Relaxed structures from a DFT study of Ti on Si's site at the extrinsic stacking fault on (111) in Si (Fd-3m)

They can include metastable forms, forms that only their symmetry keeps from distorting, and reference structures, such as a clean host or a free molecule. Many lattices were held, and may come from another functional. Learned potentials proposed many of the starting structures, and made any amorphous part.

A periodic cell with the fault and a point defect at one site (239 Si and 1 Ti atoms), relaxed in r2SCAN:
240
Lattice="11.54 -6.6626 0 0 13.3252 0 0 0 31.4439" pbc="T T T"
Si 5.77 -3.331 2.338
Si 9.617 -3.332 2.338
Si 0 0 2.338
Si 3.846 0 2.338
Si 7.693 0 2.338
Si 1.923 3.331 2.338
Si 5.77 3.331 2.338
Si 9.617 3.332 2.338
Si 0 6.663 2.338
Si 3.847 6.663 2.338
Si 7.694 6.663 2.338
Si 1.923 9.995 2.338
Si 7.694 -4.442 3.122
Si 1.923 -1.11 3.123
Si 5.77 -1.11 3.121
Si 9.617 -1.111 3.121
Si 0 2.221 3.123
Si 3.847 2.221 3.123
Si 7.694 2.221 3.121
Si 1.923 5.552 3.121
Si 5.771 5.553 3.121
Si 9.617 5.553 3.123
Si 0 8.884 3.123
Si 3.846 8.884 3.121
Si 7.694 -4.442 5.477
Si 1.923 -1.11 5.478
Si 5.769 -1.11 5.474
Si 9.617 -1.112 5.474
Si 0 2.22 5.478
Si 3.846 2.221 5.477
Si 7.695 2.221 5.474
Si 1.924 5.551 5.474
Si 5.771 5.553 5.474
Si 9.617 5.552 5.477
Si 0 8.884 5.477
Si 3.845 8.884 5.474
Si 9.617 -5.552 6.263
Si 3.847 -2.221 6.26
Si 7.692 -2.22 6.258
Si 1.923 1.11 6.263
Si 5.772 1.112 6.258
Si 9.617 1.109 6.258
Si 0 4.442 6.26
Si 3.849 4.443 6.258
Si 7.694 4.442 6.26
Si 1.923 7.771 6.258
Si 5.769 7.774 6.258
Si 0 11.105 6.263
Si 9.618 -5.553 8.618
Si 3.847 -2.221 8.614
Si 7.69 -2.219 8.611
Si 1.923 1.11 8.618
Si 5.774 1.113 8.611
Si 9.617 1.106 8.611
Si 0 4.442 8.614
Si 3.851 4.444 8.611
Si 7.693 4.441 8.614
Si 1.923 7.769 8.611
Si 5.766 7.775 8.611
Si 0 11.105 8.618
Si 5.77 -3.331 9.401
Si 9.613 -3.328 9.393
Si 0 0 9.41
Si 3.852 0.002 9.393
Si 7.694 0 9.4
Si 1.928 3.334 9.392
Si 5.771 3.332 9.401
Si 9.616 3.326 9.393
Si 0 6.662 9.401
Si 3.847 6.662 9.399
Si 7.689 6.665 9.393
Si 1.924 9.988 9.393
Si 9.609 -3.324 11.743
Si 3.857 0.002 11.743
Si 1.931 3.339 11.743
Si 9.614 3.321 11.743
Si 7.683 6.665 11.743
Si 1.926 9.983 11.743
Si 5.77 -3.331 11.755
Si 0 0 11.771
Si 7.694 0 11.754
Si 5.77 3.331 11.755
Si 0 6.662 11.755
Si 3.847 6.662 11.753
Si 7.694 -4.442 12.54
Si 1.944 -1.123 12.518
Si 5.774 -1.111 12.546
Si 9.616 -1.107 12.546
Si 0 2.245 12.518
Si 3.846 2.22 12.54
Si 7.692 2.218 12.546
Si 9.596 5.54 12.518
Si 1.925 5.555 12.546
Si 5.767 5.552 12.546
Si 0 8.884 12.54
Si 3.849 8.881 12.546
Si 7.692 -4.44 14.914
Si 2.062 -1.19 14.868
Si 5.794 -1.114 14.921
Si 9.608 -1.088 14.92
Si 3.849 2.222 14.914
Si 7.679 2.202 14.921
Si 0 2.38 14.868
Si 5.747 5.549 14.92
Si 9.479 5.472 14.868
Si 1.932 5.574 14.92
Si 0.001 8.881 14.914
Si 3.862 8.864 14.92
Ti 0.001 -0.001 15.641
Si 5.771 -3.332 15.708
Si 9.594 -3.298 15.711
Si 3.887 0.004 15.711
Si 7.694 0 15.716
Si 5.77 3.331 15.708
Si 9.601 3.295 15.712
Si 1.947 3.363 15.711
Si 0 6.663 15.708
Si 3.847 6.663 15.715
Si 7.654 6.666 15.711
Si 1.941 9.957 15.711
Si 5.774 -3.333 18.061
Si 9.618 -3.329 18.064
Si 3.849 -0.002 18.064
Si 7.694 0 18.065
Si 1.923 3.333 18.064
Si 5.768 3.33 18.061
Si 9.615 3.331 18.064
Si 0.001 6.666 18.061
Si 3.847 6.662 18.065
Si 7.692 6.661 18.064
Si 1.927 9.993 18.064
Si 0.001 0 18.154
Si 3.85 -2.223 18.85
Si 9.604 -5.545 18.868
Si 7.694 -2.22 18.852
Si 1.936 1.117 18.868
Si 5.771 1.109 18.852
Si 9.616 1.111 18.852
Si 0 4.445 18.85
Si 3.846 4.442 18.852
Si 7.691 4.44 18.85
Si 1.925 7.773 18.852
Si 5.77 7.772 18.852
Si 0.001 11.089 18.868
Si 9.608 -5.547 21.24
Si 3.847 -2.221 21.225
Si 7.693 -2.22 21.226
Si 1.933 1.116 21.24
Si 5.772 1.111 21.226
Si 9.617 1.109 21.226
Si 0 4.442 21.225
Si 3.848 4.442 21.226
Si 7.694 4.442 21.225
Si 1.924 7.772 21.226
Si 5.769 7.774 21.226
Si 0 11.093 21.24
Si 5.77 -3.331 22.014
Si 9.616 -3.326 22.019
Si 0 0 22.009
Si 3.852 -0.001 22.019
Si 7.694 0 22.015
Si 1.925 3.336 22.019
Si 5.771 3.332 22.014
Si 9.613 3.328 22.019
Si 0.001 6.662 22.014
Si 3.847 6.662 22.015
Si 7.689 6.661 22.019
Si 1.928 9.99 22.019
Si 5.77 -3.331 24.367
Si 9.617 -3.329 24.371
Si 0 0 24.363
Si 3.849 -0.002 24.371
Si 7.694 0 24.368
Si 1.923 3.334 24.371
Si 5.77 3.331 24.367
Si 9.614 3.33 24.371
Si 0 6.663 24.367
Si 3.847 6.663 24.368
Si 7.691 6.661 24.371
Si 1.926 9.993 24.371
Si 1.923 -1.11 25.15
Si 0 2.22 25.15
Si 9.618 5.553 25.15
Si 7.694 -4.442 25.15
Si 5.772 -1.111 25.153
Si 9.617 -1.108 25.153
Si 3.847 2.221 25.15
Si 7.692 2.22 25.153
Si 1.924 5.554 25.153
Si 5.769 5.551 25.153
Si 0 8.884 25.15
Si 3.849 8.883 25.153
Si 7.694 -4.442 27.505
Si 1.923 -1.11 27.504
Si 5.771 -1.111 27.507
Si 9.617 -1.109 27.507
Si 0 2.221 27.504
Si 3.847 2.221 27.505
Si 7.692 2.22 27.507
Si 1.923 5.553 27.507
Si 5.769 5.552 27.507
Si 9.617 5.552 27.504
Si 0 8.884 27.505
Si 3.848 8.883 27.507
Si 9.617 -5.552 28.288
Si 3.847 -2.221 28.289
Si 7.694 -2.221 28.29
Si 1.923 1.11 28.288
Si 5.77 1.11 28.29
Si 9.617 1.111 28.29
Si 0 4.442 28.289
Si 3.846 4.441 28.29
Si 7.694 4.442 28.289
Si 1.924 7.774 28.29
Si 5.771 7.773 28.29
Si 0 11.105 28.288
Si 9.617 -5.552 30.642
Si 3.847 -2.221 30.644
Si 7.694 -2.221 30.644
Si 1.923 1.11 30.643
Si 5.77 1.11 30.644
Si 9.617 1.111 30.644
Si 0 4.442 30.644
Si 3.846 4.441 30.644
Si 7.693 4.442 30.643
Si 1.923 7.774 30.644
Si 5.771 7.773 30.644
Si 0 11.105 30.643
Si 5.77 -3.331 31.428
Si 9.617 -3.332 31.428
Si 0 0 31.428
Si 3.846 0 31.428
Si 7.693 0 31.427
Si 1.923 3.331 31.428
Si 5.77 3.332 31.428
Si 9.617 3.332 31.428
Si 0 6.663 31.428
Si 3.847 6.663 31.427
Si 7.694 6.663 31.427
Si 1.923 9.995 31.428

A periodic cell with the fault and a point defect at one site (239 Si and 1 Ti atoms), relaxed in r2SCAN:
240
Lattice="11.54 -6.6626 0 0 13.3252 0 0 0 31.4439" pbc="T T T"
Si 5.77 -3.332 2.337
Si 9.616 -3.331 2.337
Si 0.002 0.001 2.334
Si 3.847 0 2.338
Si 7.691 0.001 2.334
Si 1.924 3.331 2.338
Si 5.77 3.331 2.338
Si 9.617 3.331 2.337
Si -0.001 6.663 2.337
Si 3.847 6.66 2.334
Si 7.694 6.663 2.337
Si 1.923 9.993 2.337
Si 7.694 -4.442 3.122
Si 1.923 -1.111 3.12
Si 5.77 -1.111 3.121
Si 9.614 -1.109 3.117
Si 0 2.221 3.12
Si 3.847 2.221 3.123
Si 7.694 2.221 3.12
Si 1.923 5.552 3.12
Si 5.77 5.552 3.12
Si 9.62 5.553 3.117
Si 0 8.883 3.122
Si 3.847 8.88 3.117
Si 7.693 -4.442 5.477
Si 1.924 -1.111 5.474
Si 5.77 -1.111 5.474
Si 9.612 -1.108 5.47
Si 0 2.221 5.474
Si 3.847 2.221 5.478
Si 7.694 2.221 5.474
Si 1.923 5.552 5.474
Si 5.771 5.552 5.474
Si 9.622 5.555 5.47
Si 0 8.883 5.477
Si 3.847 8.877 5.47
Si 11.534 -2.218 6.249
Si 7.7 4.445 6.249
Si 3.847 11.097 6.249
Si 9.618 -5.552 6.26
Si 7.692 -2.221 6.26
Si 1.923 1.11 6.26
Si 5.771 1.11 6.26
Si 9.616 1.111 6.26
Si 3.847 4.443 6.26
Si 1.923 7.772 6.26
Si 5.77 7.772 6.26
Si 0.001 11.105 6.26
Si 9.618 -5.551 8.615
Si 7.692 -2.221 8.616
Si 11.529 -2.215 8.599
Si 1.923 1.11 8.615
Si 5.771 1.11 8.615
Si 9.616 1.112 8.616
Si 3.847 4.443 8.615
Si 7.705 4.448 8.599
Si 1.923 7.771 8.616
Si 5.771 7.771 8.616
Si 0.002 11.105 8.616
Si 3.847 11.091 8.599
Si 9.615 -3.33 9.398
Si 0.001 0 9.402
Si 3.847 -0.018 9.377
Si 7.693 0 9.402
Si 11.538 0 9.398
Si 1.908 3.34 9.377
Si 5.786 3.34 9.377
Si 9.619 3.333 9.398
Si 3.847 6.662 9.402
Si 7.696 6.663 9.398
Si 1.924 9.991 9.398
Si 5.77 9.991 9.398
Si 3.847 -0.026 11.725
Si 1.901 3.344 11.725
Si 5.792 3.344 11.725
Si 9.614 -3.331 11.752
Si 0 -0.001 11.758
Si 7.694 0 11.758
Si 11.538 0 11.752
Si 9.618 3.332 11.752
Si 3.847 6.663 11.758
Si 7.695 6.663 11.752
Si 1.923 9.991 11.752
Si 5.77 9.991 11.752
Si 3.846 2.22 12.402
Si 7.693 -4.442 12.543
Si 11.537 -4.44 12.542
Si 5.77 -1.115 12.542
Si 9.617 -1.111 12.545
Si 7.697 2.223 12.541
Si 1.92 5.554 12.542
Si 5.774 5.554 12.541
Si 9.617 5.552 12.545
Si 0 8.883 12.543
Si 3.847 8.884 12.545
Si 1.924 12.21 12.542
Si 7.694 -4.442 14.916
Si 11.508 -4.444 14.916
Si 5.788 -1.139 14.916
Si 9.617 -1.111 14.919
Ti 3.847 2.22 14.897
Si 7.726 2.219 14.916
Si 1.908 5.581 14.916
Si 5.785 5.581 14.916
Si 9.616 5.551 14.919
Si 0.001 8.883 14.916
Si 3.847 8.884 14.919
Si 1.906 12.187 14.916
Si 9.598 -3.328 15.71
Si 7.696 -0.002 15.709
Si 11.528 0.015 15.71
Si 9.636 3.334 15.71
Si 3.847 6.665 15.709
Si 7.706 6.677 15.71
Si 11.538 6.661 15.709
Si 1.918 9.975 15.71
Si 5.777 9.975 15.71
Si 3.847 -0.133 15.758
Si 1.809 3.397 15.757
Si 5.885 3.397 15.757
Si 5.77 -3.332 18.064
Si 9.617 -3.331 18.063
Si 3.847 -0.021 18.093
Si 7.696 -0.002 18.061
Si 1.906 3.341 18.093
Si 5.788 3.341 18.093
Si 9.617 3.332 18.063
Si 0 6.662 18.064
Si 3.847 6.665 18.061
Si 7.694 6.662 18.063
Si 11.538 6.661 18.061
Si 1.924 9.993 18.063
Si 9.616 -5.552 18.851
Si 7.693 -2.222 18.851
Si 11.527 -2.214 18.876
Si 1.921 1.108 18.85
Si 5.774 1.108 18.85
Si 9.618 1.111 18.851
Si 3.847 4.445 18.85
Si 7.707 4.449 18.876
Si 1.922 7.773 18.851
Si 5.771 7.773 18.851
Si 0.001 11.103 18.851
Si 3.847 11.088 18.876
Si 9.618 -5.551 21.226
Si 7.692 -2.221 21.226
Si 11.532 -2.216 21.243
Si 1.922 1.109 21.224
Si 5.772 1.109 21.224
Si 9.616 1.112 21.226
Si 3.847 4.443 21.224
Si 7.702 4.446 21.243
Si 1.923 7.771 21.226
Si 5.771 7.771 21.226
Si 0.002 11.104 21.226
Si 3.847 11.094 21.243
Si 9.612 -3.333 22.02
Si 0 0 22.014
Si 3.847 -0.002 22.013
Si 7.694 0 22.015
Si 1.922 3.332 22.012
Si 5.772 3.332 22.012
Si 9.623 3.33 22.02
Si -0.001 6.668 22.02
Si 3.847 6.662 22.014
Si 7.696 6.667 22.02
Si 1.921 9.99 22.021
Si 5.774 9.99 22.021
Si 5.772 -3.333 24.372
Si 9.615 -3.333 24.372
Si 0 0 24.367
Si 3.847 0 24.366
Si 7.694 0 24.367
Si 1.924 3.331 24.366
Si 5.77 3.331 24.366
Si 9.619 3.33 24.372
Si 0 6.665 24.372
Si 3.847 6.662 24.367
Si 7.694 6.665 24.372
Si 1.922 9.992 24.372
Si 3.847 2.221 25.149
Si 7.694 -4.442 25.158
Si 1.924 -1.11 25.15
Si 5.77 -1.11 25.15
Si 9.617 -1.111 25.151
Si 0.001 2.221 25.15
Si 7.694 2.221 25.15
Si 1.924 5.552 25.15
Si 5.77 5.552 25.15
Si 9.617 5.552 25.151
Si 0.001 8.883 25.158
Si 3.847 8.883 25.151
Si 7.693 -4.442 27.51
Si 1.924 -1.11 27.504
Si 5.77 -1.11 27.505
Si 9.617 -1.111 27.505
Si 0 2.221 27.504
Si 3.847 2.221 27.503
Si 7.693 2.221 27.505
Si 1.924 5.552 27.504
Si 5.77 5.552 27.504
Si 9.617 5.552 27.505
Si 0 8.883 27.51
Si 3.847 8.883 27.505
Si 9.618 -5.552 28.289
Si 3.847 -2.221 28.289
Si 7.693 -2.22 28.29
Si 1.924 1.111 28.288
Si 5.77 1.111 28.288
Si 9.616 1.11 28.29
Si 0 4.441 28.289
Si 3.847 4.441 28.288
Si 7.694 4.442 28.289
Si 1.924 7.772 28.29
Si 5.77 7.772 28.29
Si 0.001 11.105 28.29
Si 9.617 -5.553 30.643
Si 3.847 -2.221 30.643
Si 7.693 -2.221 30.643
Si 1.924 1.111 30.642
Si 5.769 1.111 30.642
Si 9.616 1.11 30.643
Si 0 4.441 30.643
Si 3.847 4.441 30.642
Si 7.693 4.441 30.643
Si 1.924 7.772 30.643
Si 5.77 7.772 30.643
Si 0 11.104 30.643
Si 5.77 -3.332 31.427
Si 9.617 -3.331 31.427
Si 0.002 0 31.426
Si 3.847 0 31.427
Si 7.692 0 31.426
Si 1.924 3.331 31.427
Si 5.77 3.331 31.427
Si 9.617 3.331 31.427
Si 0 6.663 31.427
Si 3.847 6.661 31.425
Si 7.694 6.663 31.427
Si 1.924 9.993 31.427

A periodic cell with the fault and a point defect at one site (239 Si and 1 Ti atoms), relaxed in r2SCAN:
240
Lattice="11.54 -6.6626 0 0 13.3252 0 0 0 31.4439" pbc="T T T"
Si 5.77 -3.332 2.336
Si 9.616 -3.331 2.336
Si 0.002 0.001 2.331
Si 3.846 0 2.337
Si 7.691 0.001 2.331
Si 1.924 3.331 2.337
Si 5.769 3.331 2.337
Si 9.617 3.331 2.336
Si -0.001 6.663 2.336
Si 3.847 6.659 2.331
Si 7.694 6.663 2.335
Si 1.923 9.993 2.336
Si 7.693 -4.442 3.121
Si 1.923 -1.111 3.119
Si 5.77 -1.111 3.119
Si 9.613 -1.108 3.113
Si 0 2.22 3.119
Si 3.847 2.221 3.124
Si 7.694 2.22 3.119
Si 1.923 5.552 3.119
Si 5.77 5.552 3.119
Si 9.621 5.554 3.114
Si 0 8.883 3.121
Si 3.847 8.879 3.114
Si 7.693 -4.442 5.476
Si 11.539 -4.442 5.473
Si 5.77 -1.112 5.473
Si 9.609 -1.106 5.465
Si 3.846 2.22 5.479
Si 7.694 2.221 5.473
Si 1.922 5.552 5.473
Si 5.771 5.552 5.473
Si 9.624 5.556 5.465
Si 0 8.883 5.476
Si 3.846 8.874 5.466
Si 1.923 12.213 5.473
Si 11.53 -2.216 6.242
Si 7.703 4.447 6.242
Si 3.847 11.093 6.242
Si 9.617 -5.552 6.26
Si 7.692 -2.221 6.26
Si 1.921 1.109 6.26
Si 5.772 1.109 6.26
Si 9.616 1.111 6.26
Si 3.847 4.444 6.26
Si 1.923 7.771 6.26
Si 5.77 7.772 6.26
Si 0.001 11.104 6.26
Si 9.616 -5.553 8.616
Si 7.693 -2.222 8.616
Si 11.526 -2.214 8.59
Si 1.919 1.107 8.615
Si 5.774 1.107 8.615
Si 9.617 1.11 8.616
Si 3.846 4.445 8.615
Si 7.707 4.449 8.59
Si 1.923 7.772 8.616
Si 5.77 7.772 8.616
Si 0 11.103 8.616
Si 3.846 11.088 8.59
Si 5.77 -3.332 9.4
Si 9.616 -3.332 9.4
Si 3.847 -0.021 9.367
Si 7.695 -0.002 9.403
Si 1.906 3.341 9.367
Si 5.787 3.341 9.367
Si 9.617 3.331 9.401
Si 0 6.662 9.4
Si 3.847 6.664 9.403
Si 7.693 6.662 9.4
Si 11.538 6.661 9.403
Si 1.923 9.993 9.4
Si 3.846 -0.133 11.705
Si 1.809 3.396 11.705
Si 5.884 3.396 11.705
Si 9.598 -3.329 11.756
Si 7.695 -0.002 11.758
Si 11.528 0.014 11.756
Si 9.635 3.333 11.756
Si 3.846 6.664 11.758
Si 7.705 6.676 11.756
Si 11.537 6.66 11.758
Si 1.917 9.975 11.756
Si 5.777 9.975 11.756
Si 7.693 -4.442 12.55
Si 11.508 -4.445 12.55
Si 5.787 -1.139 12.549
Si 9.617 -1.112 12.547
Si 7.725 2.219 12.55
Si 1.908 5.579 12.55
Si 5.784 5.579 12.55
Si 9.615 5.551 12.547
Si 0 8.882 12.55
Si 3.847 8.883 12.547
Si 1.906 12.187 12.55
Ti 3.847 2.22 12.565
Si 7.693 -4.443 14.923
Si 11.536 -4.44 14.924
Si 5.769 -1.115 14.924
Si 9.616 -1.112 14.921
Si 7.696 2.223 14.924
Si 1.919 5.553 14.924
Si 5.774 5.553 14.924
Si 9.616 5.551 14.921
Si 0 8.882 14.923
Si 3.846 8.883 14.921
Si 1.924 12.209 14.924
Si 3.846 2.219 15.06
Si 9.614 -3.331 15.713
Si 3.846 -0.026 15.739
Si 7.693 -0.001 15.708
Si 11.538 0 15.713
Si 1.902 3.342 15.739
Si 5.79 3.342 15.739
Si 9.618 3.331 15.713
Si 3.846 6.662 15.709
Si 7.695 6.663 15.713
Si 1.923 9.99 15.713
Si 5.769 9.991 15.713
Si -0.001 13.324 15.709
Si 9.615 -3.33 18.066
Si 0.001 -0.001 18.062
Si 3.847 -0.018 18.085
Si 7.693 0 18.062
Si 11.538 0 18.066
Si 1.908 3.339 18.085
Si 5.785 3.339 18.085
Si 9.619 3.332 18.066
Si 3.847 6.662 18.062
Si 7.696 6.663 18.065
Si 1.924 9.991 18.066
Si 5.769 9.991 18.065
Si 9.618 -5.551 18.851
Si 7.691 -2.222 18.851
Si 11.529 -2.215 18.867
Si 1.923 1.109 18.852
Si 5.771 1.109 18.852
Si 9.616 1.111 18.851
Si 3.847 4.442 18.852
Si 7.705 4.448 18.867
Si 1.922 7.77 18.851
Si 5.771 7.771 18.851
Si 0.002 11.103 18.851
Si 3.846 11.091 18.867
Si 9.618 -5.552 21.225
Si 7.692 -2.221 21.225
Si 11.535 -2.218 21.236
Si 1.923 1.109 21.225
Si 5.771 1.11 21.225
Si 9.616 1.111 21.225
Si 3.847 4.442 21.225
Si 7.699 4.444 21.236
Si 1.923 7.772 21.225
Si 5.77 7.772 21.225
Si 0.001 11.104 21.225
Si 3.847 11.098 21.236
Si 5.772 -3.334 22.017
Si 9.614 -3.332 22.017
Si 0 0 22.014
Si 3.847 -0.001 22.013
Si 7.694 0 22.014
Si 1.923 3.332 22.013
Si 5.771 3.332 22.012
Si 9.62 3.33 22.017
Si -0.001 6.665 22.017
Si 3.847 6.662 22.014
Si 7.695 6.665 22.017
Si 1.922 9.991 22.017
Si 5.771 -3.332 24.369
Si 9.615 -3.332 24.369
Si 0 0 24.367
Si 3.847 0 24.365
Si 7.694 0 24.366
Si 1.923 3.331 24.365
Si 5.77 3.331 24.365
Si 9.618 3.33 24.369
Si 0 6.664 24.369
Si 3.847 6.663 24.366
Si 7.693 6.664 24.369
Si 1.922 9.993 24.369
Si 1.924 -1.11 25.149
Si 5.77 -1.11 25.149
Si 9.617 -1.111 25.15
Si 0 2.221 25.149
Si 3.847 2.221 25.148
Si 7.693 2.221 25.149
Si 1.924 5.552 25.149
Si 5.77 5.552 25.149
Si 3.847 8.883 25.15
Si 7.693 -4.442 25.153
Si 9.617 5.552 25.15
Si 0 8.883 25.153
Si 7.693 -4.442 27.506
Si 1.923 -1.111 27.503
Si 5.77 -1.111 27.503
Si 9.617 -1.111 27.504
Si 0 2.221 27.503
Si 3.847 2.221 27.501
Si 7.693 2.221 27.503
Si 1.923 5.552 27.503
Si 5.77 5.552 27.503
Si 9.617 5.552 27.504
Si 0 8.883 27.506
Si 3.847 8.883 27.504
Si 9.617 -5.552 28.287
Si 3.847 -2.221 28.288
Si 7.693 -2.221 28.287
Si 1.924 1.111 28.286
Si 5.769 1.111 28.286
Si 9.617 1.11 28.287
Si 0 4.442 28.288
Si 3.847 4.441 28.286
Si 7.693 4.441 28.288
Si 1.924 7.773 28.287
Si 5.77 7.773 28.287
Si 0 11.104 28.288
Si 9.617 -5.552 30.641
Si 3.847 -2.221 30.642
Si 7.693 -2.221 30.641
Si 1.924 1.111 30.64
Si 5.769 1.111 30.64
Si 9.616 1.11 30.641
Si 0 4.441 30.642
Si 3.847 4.44 30.64
Si 7.693 4.441 30.642
Si 1.923 7.773 30.641
Si 5.77 7.773 30.641
Si 0 11.104 30.641
Si 5.77 -3.332 31.425
Si 9.616 -3.331 31.425
Si 0.001 0.001 31.422
Si 3.847 0 31.426
Si 7.692 0.001 31.422
Si 1.924 3.331 31.426
Si 5.77 3.331 31.426
Si 9.617 3.331 31.425
Si 0 6.663 31.425
Si 3.847 6.661 31.422
Si 7.694 6.663 31.425
Si 1.923 9.993 31.425

A periodic cell with the fault and a point defect at one site (239 Si and 1 Ti atoms), relaxed in r2SCAN:
240
Lattice="11.54 -6.6626 0 0 13.3252 0 0 0 31.4439" pbc="T T T"
Si 5.766 -3.33 2.331
Si 9.616 -3.332 2.335
Si 0 -0.001 2.339
Si 3.846 0 2.335
Si 7.693 0 2.337
Si 1.923 3.331 2.335
Si 5.773 3.333 2.331
Si 9.617 3.331 2.335
Si 0 6.658 2.331
Si 3.846 6.662 2.337
Si 7.693 6.662 2.335
Si 1.923 9.993 2.335
Si 7.689 -4.439 3.111
Si 1.924 -1.111 3.122
Si 5.769 -1.11 3.12
Si 9.616 -1.112 3.12
Si 0 2.221 3.122
Si 3.851 2.223 3.111
Si 7.694 2.221 3.12
Si 1.923 5.551 3.12
Si 5.771 5.552 3.12
Si 9.616 5.552 3.122
Si 0 8.878 3.111
Si 3.846 8.883 3.12
Si 7.684 -4.437 5.462
Si 1.924 -1.111 5.477
Si 5.769 -1.11 5.475
Si 9.616 -1.112 5.475
Si 0 2.221 5.477
Si 3.855 2.226 5.462
Si 7.694 2.221 5.475
Si 1.923 5.55 5.475
Si 5.771 5.553 5.475
Si 9.616 5.551 5.478
Si 0 8.873 5.462
Si 3.845 8.883 5.475
Si 9.604 -5.545 6.245
Si 1.936 1.117 6.245
Si 0 11.089 6.245
Si 3.847 -2.222 6.262
Si 7.692 -2.221 6.258
Si 5.771 1.111 6.258
Si 9.617 1.109 6.258
Si 0 4.442 6.263
Si 3.848 4.441 6.258
Si 7.693 4.441 6.262
Si 1.923 7.771 6.258
Si 5.769 7.774 6.258
Si 9.601 -5.543 8.596
Si 3.85 -2.223 8.619
Si 7.694 -2.221 8.614
Si 1.939 1.119 8.596
Si 5.77 1.11 8.614
Si 9.616 1.11 8.614
Si 0 4.445 8.619
Si 3.846 4.441 8.614
Si 7.691 4.44 8.619
Si 1.923 7.773 8.614
Si 5.77 7.772 8.614
Si 0 11.085 8.596
Si 0 -0.001 9.29
Si 5.773 -3.334 9.403
Si 9.617 -3.329 9.401
Si 3.849 -0.002 9.401
Si 7.693 -0.001 9.397
Si 1.924 3.333 9.401
Si 5.767 3.329 9.403
Si 9.614 3.329 9.401
Si 0 6.666 9.403
Si 3.847 6.662 9.397
Si 7.691 6.661 9.401
Si 1.926 9.992 9.401
Si 7.694 -0.001 11.749
Si 3.847 6.662 11.749
Si 5.771 -3.333 11.758
Si 9.595 -3.301 11.756
Ti 0 -0.001 11.806
Si 3.885 0.003 11.756
Si 5.77 3.33 11.758
Si 9.601 3.296 11.756
Si 1.946 3.361 11.756
Si 0 6.663 11.758
Si 7.656 6.665 11.756
Si 1.94 9.958 11.756
Si 5.793 -1.114 12.544
Si 9.608 -1.089 12.545
Si 7.679 2.202 12.544
Si 5.747 5.549 12.544
Si 1.932 5.573 12.545
Si 3.861 8.864 12.544
Si 7.692 -4.441 12.552
Si 2.057 -1.188 12.599
Si 3.849 2.222 12.552
Si 0.001 2.374 12.599
Si 9.483 5.474 12.599
Si 0 8.881 12.552
Si 7.695 -4.443 14.926
Si 1.943 -1.123 14.949
Si 5.773 -1.112 14.919
Si 9.616 -1.108 14.919
Si 0 2.243 14.949
Si 3.846 2.22 14.926
Si 7.691 2.218 14.919
Si 9.597 5.54 14.949
Si 1.925 5.555 14.919
Si 5.767 5.551 14.919
Si 0 8.884 14.926
Si 3.849 8.88 14.919
Si 5.77 -3.332 15.71
Si 9.609 -3.324 15.723
Si 0 -0.001 15.696
Si 3.857 0.002 15.722
Si 7.693 -0.001 15.711
Si 1.931 3.339 15.723
Si 5.77 3.331 15.71
Si 9.613 3.32 15.722
Si 0 6.662 15.71
Si 3.847 6.662 15.711
Si 7.683 6.664 15.722
Si 1.926 9.983 15.722
Si 5.77 -3.331 18.062
Si 9.613 -3.328 18.071
Si 0 -0.001 18.054
Si 3.852 0.002 18.07
Si 7.694 0 18.064
Si 1.928 3.334 18.071
Si 5.771 3.331 18.062
Si 9.616 3.325 18.071
Si 0 6.662 18.063
Si 3.847 6.662 18.063
Si 7.689 6.664 18.071
Si 1.924 9.988 18.071
Si 9.617 -5.553 18.848
Si 1.923 1.11 18.848
Si 0 11.104 18.848
Si 3.848 -2.222 18.852
Si 7.69 -2.219 18.855
Si 5.774 1.112 18.855
Si 9.617 1.105 18.855
Si 0 4.442 18.852
Si 3.851 4.444 18.855
Si 7.693 4.441 18.852
Si 1.923 7.768 18.855
Si 5.766 7.775 18.855
Si 9.617 -5.553 21.222
Si 3.848 -2.222 21.225
Si 7.692 -2.221 21.227
Si 1.924 1.11 21.222
Si 5.772 1.111 21.227
Si 9.617 1.108 21.227
Si 0 4.442 21.225
Si 3.848 4.442 21.227
Si 7.693 4.441 21.225
Si 1.924 7.771 21.227
Si 5.769 7.773 21.227
Si 0 11.104 21.222
Si 5.77 -3.331 22.014
Si 9.617 -3.332 22.011
Si 0 0 22.01
Si 3.847 0 22.011
Si 7.694 0 22.015
Si 1.924 3.331 22.011
Si 5.771 3.331 22.014
Si 9.618 3.331 22.011
Si 0.001 6.662 22.015
Si 3.847 6.662 22.015
Si 7.694 6.662 22.011
Si 1.923 9.994 22.011
Si 5.771 -3.332 24.366
Si 9.617 -3.332 24.364
Si 0 0 24.362
Si 3.847 -0.001 24.364
Si 7.694 -0.001 24.367
Si 1.923 3.331 24.364
Si 5.77 3.331 24.366
Si 9.617 3.331 24.364
Si 0 6.662 24.367
Si 3.847 6.662 24.367
Si 7.694 6.662 24.364
Si 1.924 9.993 24.364
Si 7.695 -4.443 25.148
Si 1.923 -1.111 25.147
Si 5.77 -1.111 25.148
Si 9.617 -1.111 25.149
Si 0 2.22 25.147
Si 3.846 2.22 25.148
Si 7.694 2.221 25.148
Si 1.924 5.551 25.149
Si 5.771 5.552 25.148
Si 9.618 5.552 25.147
Si 0 8.884 25.149
Si 3.847 8.883 25.148
Si 7.694 -4.442 27.503
Si 1.923 -1.111 27.501
Si 5.77 -1.111 27.502
Si 9.617 -1.111 27.502
Si 0 2.22 27.501
Si 3.846 2.22 27.503
Si 7.694 2.22 27.502
Si 1.923 5.551 27.503
Si 5.77 5.552 27.502
Si 9.617 5.552 27.501
Si 0 8.883 27.503
Si 3.846 8.883 27.502
Si 9.617 -5.553 28.287
Si 3.846 -2.221 28.284
Si 7.693 -2.221 28.286
Si 1.923 1.11 28.286
Si 5.77 1.11 28.286
Si 9.617 1.11 28.286
Si 0 4.44 28.285
Si 3.847 4.441 28.286
Si 7.694 4.442 28.284
Si 1.924 7.773 28.286
Si 5.77 7.773 28.286
Si 0 11.104 28.287
Si 9.617 -5.553 30.641
Si 3.845 -2.221 30.638
Si 7.693 -2.221 30.641
Si 1.923 1.11 30.641
Si 5.77 1.11 30.64
Si 9.616 1.11 30.641
Si 0 4.44 30.638
Si 3.846 4.441 30.641
Si 7.694 4.442 30.638
Si 1.923 7.772 30.641
Si 5.769 7.773 30.64
Si 0 11.104 30.641
Si 5.768 -3.33 31.422
Si 9.617 -3.332 31.425
Si 0 0 31.428
Si 3.847 -0.001 31.424
Si 7.693 0 31.426
Si 1.923 3.331 31.424
Si 5.772 3.332 31.422
Si 9.616 3.331 31.425
Si 0 6.66 31.422
Si 3.847 6.662 31.426
Si 7.693 6.662 31.424
Si 1.924 9.994 31.424
